Relaxed point defects in GdTa3O9 (P21/m)

Each is one defect in a periodic cell, named by the atoms that it adds and removes. Nearby atoms may have rearranged, and its site needn't be the most stable one. Unless it was free, the lattice is the bulk crystal's, which may come from another functional.

One interstitial Ag atom (AgGd4O36Ta12, net moment 0.1 μB), relaxed in r2SCAN with the lattice free:
53
Lattice="-5.3343 -7.549 0.0154 -5.3343 7.549 0.0154 -4.9603 0 -8.2632" pbc="T T T"
O -10.732 -1.906 -8.114
O -10.754 5.643 -8.112
O -8.614 -3.42 -7.261
O -8.614 -0.392 -7.261
O -14.019 -0.32 -7.171
O -8.685 4.057 -7.186
O -11.193 -4.238 -6.503
O -11.193 0.426 -6.504
O -5.877 0.446 -6.511
O -11.211 3.291 -6.496
Ta -7.598 -3.742 -5.752
Ta -7.598 -0.071 -5.752
Ta -12.908 -0.039 -5.696
Ta -7.574 3.775 -5.711
O -8.123 -5.667 -5.641
O -8.123 1.855 -5.641
O -12.31 -1.906 -5.422
O -6.949 -1.906 -5.43
Gd -10.271 1.878 -4.667
Gd -4.937 1.858 -4.683
O -9.089 -3.492 -4.389
O -9.089 -0.32 -4.389
O -3.751 -0.323 -4.384
O -9.085 4.059 -4.368
O -6.555 -4.098 -3.879
O -11.89 0.289 -3.855
O -6.555 0.285 -3.879
O -6.555 3.448 -3.87
Gd -10.691 -1.906 -3.576
Gd -5.375 -1.906 -3.599
O -8.695 1.879 -2.833
O -3.36 1.858 -2.849
O -7.527 -1.906 -2.617
O -7.5 5.643 -2.59
Ta -8.05 -3.877 -2.53
Ta -2.727 0.01 -2.521
Ta -8.05 0.065 -2.53
Ta -8.061 3.727 -2.505
O -4.445 -3.339 -1.771
O -4.445 -0.473 -1.771
O -4.443 4.191 -1.763
O -9.778 -0.454 -1.748
O -6.99 -4.172 -1.035
O -6.99 0.359 -1.036
O -1.702 0.365 -1.016
O -7.036 3.372 -1
O -4.855 -5.68 -0.172
Ag -8.042 -1.906 -0.185
O -4.855 1.868 -0.172
Ta -5.298 -3.825 0.005
Ta -5.297 0.014 0.004
Ta -0.066 0 -0.014
Ta -5.401 3.739 0.002
